Relaxed structures from a DFT study of NH2NH adsorbed on Ru(0001) precovered with 1.9 (EtCp) per nm²

They can include metastable forms and reference structures, such as a clean host or a free molecule. Learned potentials proposed many of the starting structures, and made any amorphous part.

A slab (C21H30N2Ru100), relaxed in rev-vdW-DF2 with the first 50 atoms held:
153
Lattice="13.5531 0 0 -6.7765 11.7373 0 0 0 25" pbc="T T F"
Ru 0 1.565 6
Ru 2.711 1.565 6
Ru 5.421 1.565 6
Ru 8.132 1.565 6
Ru 10.842 1.565 6
Ru -1.355 3.912 6
Ru 1.355 3.912 6
Ru 4.066 3.912 6
Ru 6.777 3.912 6
Ru 9.487 3.912 6
Ru -2.711 6.26 6
Ru 0 6.26 6
Ru 2.711 6.26 6
Ru 5.421 6.26 6
Ru 8.132 6.26 6
Ru -4.066 8.607 6
Ru -1.355 8.607 6
Ru 1.355 8.607 6
Ru 4.066 8.607 6
Ru 6.776 8.607 6
Ru -5.421 10.955 6
Ru -2.711 10.955 6
Ru 0 10.955 6
Ru 2.711 10.955 6
Ru 5.421 10.955 6
Ru 1.355 0.782 8.138
Ru 4.066 0.782 8.138
Ru 6.777 0.782 8.138
Ru 9.487 0.782 8.138
Ru 12.198 0.782 8.138
Ru 0 3.13 8.138
Ru 2.711 3.13 8.138
Ru 5.421 3.13 8.138
Ru 8.132 3.13 8.138
Ru 10.843 3.13 8.138
Ru -1.355 5.477 8.138
Ru 1.355 5.477 8.138
Ru 4.066 5.477 8.138
Ru 6.777 5.477 8.138
Ru 9.487 5.477 8.138
Ru -2.711 7.825 8.138
Ru 0 7.825 8.138
Ru 2.711 7.825 8.138
Ru 5.421 7.825 8.138
Ru 8.132 7.825 8.138
Ru -4.066 10.172 8.138
Ru -1.355 10.172 8.138
Ru 1.355 10.172 8.138
Ru 4.066 10.172 8.138
Ru 6.777 10.172 8.138
Ru 0.006 1.562 10.26
Ru 2.705 1.561 10.295
Ru 5.428 1.563 10.298
Ru 8.122 1.563 10.279
Ru 10.837 1.573 10.275
Ru -1.363 3.911 10.268
Ru 1.359 3.909 10.263
Ru 4.067 3.92 10.293
Ru 6.772 3.913 10.268
Ru 9.478 3.916 10.276
Ru -2.712 6.263 10.264
Ru 0.008 6.26 10.277
Ru 2.719 6.254 10.276
Ru 5.415 6.258 10.26
Ru 8.14 6.262 10.267
Ru -4.06 8.615 10.279
Ru -1.359 8.598 10.269
Ru 1.351 8.601 10.275
Ru 4.062 8.603 10.264
Ru 6.781 8.611 10.273
Ru -5.422 10.965 10.276
Ru -2.71 10.96 10.266
Ru -0.003 10.96 10.261
Ru 2.705 10.962 10.265
Ru 5.427 10.959 10.265
Ru 4.047 0.809 12.331
Ru 9.487 0.8 12.32
Ru 0.026 3.137 12.346
Ru 2.747 3.13 12.331
Ru 5.408 3.102 12.333
Ru 8.149 3.146 12.327
Ru 10.793 3.124 12.33
Ru -1.327 5.479 12.349
Ru 1.361 5.488 12.324
Ru 0.034 7.792 12.336
Ru 2.696 7.815 12.317
Ru 5.401 7.854 12.349
Ru 8.131 7.876 12.32
Ru -4.072 10.166 12.328
Ru 1.385 10.17 12.346
Ru 4.066 10.174 12.303
Ru 6.789 10.168 12.318
Ru 12.18 0.761 12.355
Ru 6.78 5.457 12.354
Ru 9.515 5.49 12.379
Ru -2.747 7.793 12.382
Ru -1.382 10.176 12.355
Ru 1.352 0.78 12.478
Ru 6.773 0.774 12.463
Ru 4.074 5.481 12.482
N -3.185 6.531 14.035
C -1.183 2.153 14.38
N -1.968 5.829 14.413
C 6.549 6.947 14.38
C 0.048 9.624 14.376
C 12.494 0.713 14.485
C 0.14 2.759 14.463
C 6.4 5.505 14.476
C 5.242 7.574 14.475
C 1.259 10.418 14.478
C -1.11 10.498 14.473
C 6.195 0.137 14.603
C 7.623 0.087 14.634
C 0.379 0.402 14.631
C 1.1 1.639 14.593
C 4.95 5.242 14.598
C 4.246 6.49 14.628
H -4.022 10.53 14.648
H 11.446 2.681 14.655
H 7.706 2.917 14.682
H 1.671 5.235 14.667
H 7.473 7.475 14.655
H 0.018 8.56 14.653
H 9.499 1.139 14.752
H -1.334 6.441 14.946
H -3.706 6.84 14.866
H 2.431 7.614 14.879
H 7.093 10.007 14.889
H 11.737 0.094 14.974
H 5.607 0.949 15.033
H 2.093 1.776 15.024
H 0.3 3.701 14.989
H 4.563 4.317 15.028
H 7.143 4.89 14.983
H -2.186 4.982 14.956
H 5.097 8.535 14.975
H 2.163 10.043 14.965
H -2.016 10.181 14.989
C 8.556 1.04 15.339
C 2.982 6.797 15.394
C -6.021 10.893 15.396
C 8 2.421 15.63
C 2.039 5.633 15.636
C -4.54 10.659 15.622
H 8.749 3.055 16.128
H -4.06 11.507 16.136
H 2.534 4.802 16.163
H 1.168 5.948 16.232
H -4.368 9.75 16.218
H 8.858 0.55 16.287
H 7.104 2.375 16.27
H 3.297 7.223 16.369
H 7.016 10.957 16.376

A slab (C21H30N2Ru100), relaxed in rev-vdW-DF2 with the first 50 atoms held:
153
Lattice="13.5531 0 0 -6.7765 11.7373 0 0 0 25" pbc="T T F"
Ru 0 1.565 6
Ru 2.711 1.565 6
Ru 5.421 1.565 6
Ru 8.132 1.565 6
Ru 10.842 1.565 6
Ru -1.355 3.912 6
Ru 1.355 3.912 6
Ru 4.066 3.912 6
Ru 6.777 3.912 6
Ru 9.487 3.912 6
Ru -2.711 6.26 6
Ru 0 6.26 6
Ru 2.711 6.26 6
Ru 5.421 6.26 6
Ru 8.132 6.26 6
Ru -4.066 8.607 6
Ru -1.355 8.607 6
Ru 1.355 8.607 6
Ru 4.066 8.607 6
Ru 6.776 8.607 6
Ru -5.421 10.955 6
Ru -2.711 10.955 6
Ru 0 10.955 6
Ru 2.711 10.955 6
Ru 5.421 10.955 6
Ru 1.355 0.782 8.138
Ru 4.066 0.782 8.138
Ru 6.777 0.782 8.138
Ru 9.487 0.782 8.138
Ru 12.198 0.782 8.138
Ru 0 3.13 8.138
Ru 2.711 3.13 8.138
Ru 5.421 3.13 8.138
Ru 8.132 3.13 8.138
Ru 10.843 3.13 8.138
Ru -1.355 5.477 8.138
Ru 1.355 5.477 8.138
Ru 4.066 5.477 8.138
Ru 6.777 5.477 8.138
Ru 9.487 5.477 8.138
Ru -2.711 7.825 8.138
Ru 0 7.825 8.138
Ru 2.711 7.825 8.138
Ru 5.421 7.825 8.138
Ru 8.132 7.825 8.138
Ru -4.066 10.172 8.138
Ru -1.355 10.172 8.138
Ru 1.355 10.172 8.138
Ru 4.066 10.172 8.138
Ru 6.777 10.172 8.138
Ru -2.714 10.956 10.236
Ru -0.008 1.563 10.263
Ru 2.718 1.57 10.281
Ru 5.426 1.563 10.287
Ru 8.133 1.567 10.289
Ru 10.848 1.559 10.271
Ru -1.354 3.909 10.272
Ru 1.365 3.92 10.256
Ru 4.071 3.92 10.286
Ru 6.778 3.912 10.266
Ru 9.476 3.921 10.276
Ru -2.714 6.262 10.263
Ru 0.011 6.26 10.273
Ru 2.707 6.266 10.269
Ru 5.42 6.263 10.262
Ru 8.138 6.256 10.268
Ru -4.063 8.615 10.28
Ru -1.359 8.609 10.273
Ru 1.355 8.614 10.284
Ru 4.065 8.612 10.269
Ru 6.765 8.606 10.281
Ru -5.427 10.965 10.278
Ru -0.003 10.952 10.259
Ru 2.717 10.961 10.273
Ru 5.416 10.969 10.262
Ru 9.501 0.782 12.331
Ru -0.006 3.149 12.342
Ru 5.424 3.124 12.315
Ru 10.8 3.117 12.312
Ru 2.723 3.156 12.323
Ru 8.168 3.155 12.326
Ru -1.326 5.478 12.346
Ru 1.349 5.498 12.331
Ru 0.044 7.819 12.319
Ru 2.663 7.843 12.337
Ru 8.133 7.867 12.306
Ru -4.093 10.148 12.325
Ru 1.388 10.163 12.326
Ru 4.043 10.191 12.328
Ru 6.783 10.163 12.315
Ru 1.345 0.775 12.365
Ru 4.087 0.783 12.386
Ru 6.812 0.794 12.425
Ru 4.054 5.472 12.399
Ru 6.776 5.473 12.426
Ru 9.506 5.496 12.388
Ru -2.736 7.798 12.375
Ru 5.416 7.842 12.353
Ru -1.349 10.154 12.365
Ru 12.192 0.784 12.484
N -3.178 6.54 14.028
C 1.156 2.119 14.385
N -1.959 5.848 14.404
C 4.272 6.666 14.449
C -2.386 11.268 14.414
C 0.92 0.693 14.491
C 4.652 0.957 14.484
C 6.126 1.117 14.516
C -0.118 2.828 14.455
C 6.078 5.161 14.538
C 4.602 5.262 14.52
C 6.608 6.496 14.483
C 5.498 7.476 14.474
C -1.127 10.514 14.478
C -0.06 11.542 14.48
C 13.007 0.517 14.598
C 12.379 1.804 14.612
H 9.848 0.498 14.744
H 2.099 2.599 14.675
H 10.54 2.933 14.768
H 3.311 7.071 14.783
H -3.32 10.813 14.762
H -1.319 6.471 14.916
H 7.592 6.765 14.874
H -3.694 6.861 14.859
H 0.933 11.324 14.878
H 1.61 0.015 14.995
H 3.99 1.643 15.018
H 6.616 1.978 14.974
H -0.181 3.785 14.982
H 6.608 4.323 14.993
H 3.958 4.525 15.005
H -2.168 5.007 14.959
H 5.785 11.369 15.046
H -0.125 8.721 15.111
H 6.502 9.255 15.11
H 4.733 9.38 15.092
H -1.898 8.674 15.231
C 11.108 2.165 15.346
C 5.572 8.707 15.352
C -1.015 9.315 15.399
C 10.166 1.017 15.673
H 9.263 1.384 16.184
H 10.648 0.264 16.316
H 11.415 2.664 16.29
C 5.532 8.375 16.851
C -0.926 9.715 16.879
H 6.369 7.718 17.134
H 4.597 7.859 17.116
H -0.035 10.332 17.07
H -1.809 10.299 17.183
H -0.866 8.827 17.526
H 5.599 9.29 17.459

A slab (C21H30N2Ru100), relaxed in rev-vdW-DF2 with the first 50 atoms held:
153
Lattice="13.5531 0 0 -6.7765 11.7373 0 0 0 25" pbc="T T F"
Ru 0 1.565 6
Ru 2.711 1.565 6
Ru 5.421 1.565 6
Ru 8.132 1.565 6
Ru 10.842 1.565 6
Ru -1.355 3.912 6
Ru 1.355 3.912 6
Ru 4.066 3.912 6
Ru 6.777 3.912 6
Ru 9.487 3.912 6
Ru -2.711 6.26 6
Ru 0 6.26 6
Ru 2.711 6.26 6
Ru 5.421 6.26 6
Ru 8.132 6.26 6
Ru -4.066 8.607 6
Ru -1.355 8.607 6
Ru 1.355 8.607 6
Ru 4.066 8.607 6
Ru 6.776 8.607 6
Ru -5.421 10.955 6
Ru -2.711 10.955 6
Ru 0 10.955 6
Ru 2.711 10.955 6
Ru 5.421 10.955 6
Ru 1.355 0.782 8.138
Ru 4.066 0.782 8.138
Ru 6.777 0.782 8.138
Ru 9.487 0.782 8.138
Ru 12.198 0.782 8.138
Ru 0 3.13 8.138
Ru 2.711 3.13 8.138
Ru 5.421 3.13 8.138
Ru 8.132 3.13 8.138
Ru 10.843 3.13 8.138
Ru -1.355 5.477 8.138
Ru 1.355 5.477 8.138
Ru 4.066 5.477 8.138
Ru 6.777 5.477 8.138
Ru 9.487 5.477 8.138
Ru -2.711 7.825 8.138
Ru 0 7.825 8.138
Ru 2.711 7.825 8.138
Ru 5.421 7.825 8.138
Ru 8.132 7.825 8.138
Ru -4.066 10.172 8.138
Ru -1.355 10.172 8.138
Ru 1.355 10.172 8.138
Ru 4.066 10.172 8.138
Ru 6.777 10.172 8.138
Ru 0.005 1.562 10.267
Ru 2.711 1.563 10.284
Ru 5.431 1.563 10.292
Ru 8.124 1.567 10.28
Ru 10.841 1.571 10.275
Ru -1.357 3.907 10.268
Ru 1.36 3.91 10.264
Ru 4.07 3.924 10.289
Ru 6.774 3.917 10.267
Ru 9.48 3.917 10.273
Ru -2.712 6.262 10.264
Ru 0.008 6.26 10.278
Ru 2.717 6.255 10.277
Ru 5.416 6.26 10.262
Ru 8.14 6.261 10.267
Ru -4.056 8.617 10.278
Ru -1.361 8.599 10.27
Ru 1.35 8.611 10.278
Ru 4.061 8.608 10.268
Ru 6.779 8.611 10.278
Ru -5.42 10.961 10.273
Ru -2.715 10.958 10.257
Ru -0.004 10.958 10.268
Ru 2.709 10.961 10.261
Ru 5.424 10.961 10.262
Ru 4.052 0.789 12.317
Ru 9.491 0.801 12.326
Ru 2.744 3.134 12.321
Ru 5.414 3.107 12.323
Ru 10.797 3.12 12.317
Ru 8.151 3.158 12.327
Ru 1.355 5.483 12.324
Ru 0.016 7.796 12.321
Ru 2.677 7.822 12.322
Ru 5.397 7.853 12.34
Ru 8.136 7.874 12.32
Ru -4.069 10.156 12.325
Ru 1.37 10.171 12.346
Ru 4.07 10.176 12.308
Ru 6.791 10.174 12.318
Ru 6.769 0.784 12.435
Ru 12.18 0.777 12.39
Ru 0.033 3.127 12.357
Ru -1.324 5.465 12.351
Ru 6.778 5.46 12.372
Ru 9.515 5.488 12.379
Ru -2.747 7.792 12.389
Ru -1.37 10.165 12.408
Ru 1.365 0.778 12.455
Ru 4.073 5.482 12.471
N -3.179 6.517 14.036
N -1.969 5.801 14.409
C 6.584 6.844 14.394
C 12.625 0.466 14.516
H 9.596 0.923 14.5
C 12.37 1.884 14.45
C 0.092 2.613 14.462
C 6.349 5.42 14.501
C 5.311 7.55 14.463
C -0.385 9.761 14.461
C 0.976 10.323 14.464
C -1.336 10.837 14.533
C 7.603 0.044 14.587
C 0.537 0.293 14.551
C 6.207 0.364 14.59
C 1.163 1.587 14.566
C 4.885 5.24 14.606
C 4.256 6.527 14.615
H 1.701 5.24 14.733
H 7.528 7.326 14.678
H 2.422 7.665 14.698
H 11.428 2.339 14.772
H 7.961 2.85 14.771
H -0.595 8.748 14.813
H 2.896 2.808 14.912
H -2.196 4.943 14.933
H -3.698 6.823 14.869
H 5.797 1.277 15.022
H 0.181 3.543 15.035
H 7.051 4.748 14.994
H -1.33 6.396 14.954
H 5.224 8.515 14.972
H 1.777 9.823 15.019
H -2.332 10.736 14.966
H -5.767 11.135 14.963
H 5.162 11.481 14.961
H 3.176 1.079 15.113
H 4.443 4.347 15.052
C 8.713 0.862 15.195
C 2.442 1.879 15.311
C 2.972 6.909 15.309
C 8.333 2.265 15.636
C 2.027 5.77 15.653
H 9.201 2.8 16.05
H 9.11 0.289 16.057
H 1.128 6.15 16.164
H 3.255 7.447 16.237
H 2.507 5.03 16.312
H 7.54 2.247 16.401
C 2.213 2.018 16.823
H 1.49 2.816 17.047
H 1.819 1.08 17.244
H 3.155 2.255 17.343

A slab (C21H30N2Ru100), relaxed in rev-vdW-DF2 with the first 50 atoms held:
153
Lattice="13.5531 0 0 -6.7765 11.7373 0 0 0 25" pbc="T T F"
Ru 0 1.565 6
Ru 2.711 1.565 6
Ru 5.421 1.565 6
Ru 8.132 1.565 6
Ru 10.842 1.565 6
Ru -1.355 3.912 6
Ru 1.355 3.912 6
Ru 4.066 3.912 6
Ru 6.777 3.912 6
Ru 9.487 3.912 6
Ru -2.711 6.26 6
Ru 0 6.26 6
Ru 2.711 6.26 6
Ru 5.421 6.26 6
Ru 8.132 6.26 6
Ru -4.066 8.607 6
Ru -1.355 8.607 6
Ru 1.355 8.607 6
Ru 4.066 8.607 6
Ru 6.776 8.607 6
Ru -5.421 10.955 6
Ru -2.711 10.955 6
Ru 0 10.955 6
Ru 2.711 10.955 6
Ru 5.421 10.955 6
Ru 1.355 0.782 8.138
Ru 4.066 0.782 8.138
Ru 6.777 0.782 8.138
Ru 9.487 0.782 8.138
Ru 12.198 0.782 8.138
Ru 0 3.13 8.138
Ru 2.711 3.13 8.138
Ru 5.421 3.13 8.138
Ru 8.132 3.13 8.138
Ru 10.843 3.13 8.138
Ru -1.355 5.477 8.138
Ru 1.355 5.477 8.138
Ru 4.066 5.477 8.138
Ru 6.777 5.477 8.138
Ru 9.487 5.477 8.138
Ru -2.711 7.825 8.138
Ru 0 7.825 8.138
Ru 2.711 7.825 8.138
Ru 5.421 7.825 8.138
Ru 8.132 7.825 8.138
Ru -4.066 10.172 8.138
Ru -1.355 10.172 8.138
Ru 1.355 10.172 8.138
Ru 4.066 10.172 8.138
Ru 6.777 10.172 8.138
Ru 0.006 1.564 10.265
Ru 2.715 1.559 10.262
Ru 5.426 1.563 10.275
Ru 8.125 1.572 10.269
Ru 10.835 1.565 10.264
Ru -1.364 3.912 10.28
Ru 1.352 3.905 10.272
Ru 4.067 3.91 10.291
Ru 6.777 3.915 10.263
Ru 9.474 3.915 10.296
Ru -2.716 6.261 10.26
Ru 0.004 6.265 10.258
Ru 2.707 6.26 10.264
Ru 5.419 6.27 10.278
Ru 8.131 6.255 10.258
Ru -4.06 8.611 10.278
Ru -1.362 8.606 10.273
Ru 1.356 8.601 10.279
Ru 4.062 8.6 10.264
Ru 6.778 8.614 10.271
Ru -0.002 10.946 10.281
Ru 2.712 10.947 10.263
Ru -5.416 10.959 10.284
Ru -2.714 10.957 10.257
Ru 5.422 10.961 10.264
Ru 4.069 0.753 12.321
Ru 9.489 0.803 12.348
Ru 2.743 3.134 12.315
Ru 10.836 3.141 12.314
Ru 5.399 3.152 12.32
Ru 4.067 5.45 12.313
Ru 1.352 5.487 12.313
Ru 6.79 5.486 12.321
Ru 0.008 7.831 12.325
Ru 8.114 7.84 12.313
Ru -1.395 10.137 12.337
Ru 1.308 10.139 12.32
Ru 6.824 10.15 12.316
Ru -4.048 10.162 12.341
Ru 1.375 0.776 12.448
Ru 6.747 0.78 12.371
Ru 12.217 0.767 12.359
Ru 0.021 3.135 12.365
Ru -1.322 5.489 12.358
Ru 9.49 5.524 12.383
Ru -2.732 7.82 12.396
Ru 5.425 7.804 12.38
Ru 4.042 10.162 12.353
Ru 8.124 3.143 12.462
Ru 2.694 7.806 12.454
N -3.192 6.548 14.029
C 8.018 0.328 14.402
C 9.2 1.182 14.449
C -0.984 2.228 14.42
N -1.961 5.875 14.414
C 5.113 9.104 14.438
C 12.717 0.778 14.465
C 6.829 1.148 14.508
C 0.324 2.849 14.497
C 4.948 7.669 14.505
C 2.814 8.649 14.547
C 3.804 9.742 14.462
C 0.616 0.515 14.556
C 1.323 1.761 14.588
C 7.268 2.55 14.644
C 8.697 2.567 14.573
C 3.497 7.388 14.588
H 11.645 2.733 14.721
H 6.035 9.607 14.742
H 1.248 11.012 14.699
H 3.169 2.841 14.886
H 5.464 3.72 14.877
H 7.363 5.405 14.858
H -1.331 6.522 14.908
H -3.71 6.886 14.85
H 12.008 0.151 15.008
H 5.91 0.791 14.978
H 10.098 0.881 14.993
H 9.294 3.368 15.013
H 0.495 3.82 14.969
H -2.155 5.047 14.995
H 3.498 5.269 14.983
H 5.686 7.02 14.975
H 1.816 8.787 14.969
H 3.637 10.675 15.001
H -5.752 11.337 14.988
H 3.292 1.095 15.118
H 1.911 6.033 15.099
C 2.636 1.964 15.305
C 2.981 6.182 15.337
C 6.413 3.525 15.419
C 7.08 4.846 15.772
H 6.117 3.004 16.353
H 7.999 4.688 16.359
H 6.405 5.473 16.373
C 2.434 2.162 16.815
C 3.171 6.335 16.853
H 1.795 3.034 17.019
H 4.232 6.484 17.107
H 2.614 7.205 17.233
H 1.952 1.28 17.264
H 3.399 2.321 17.319
H 2.82 5.438 17.386
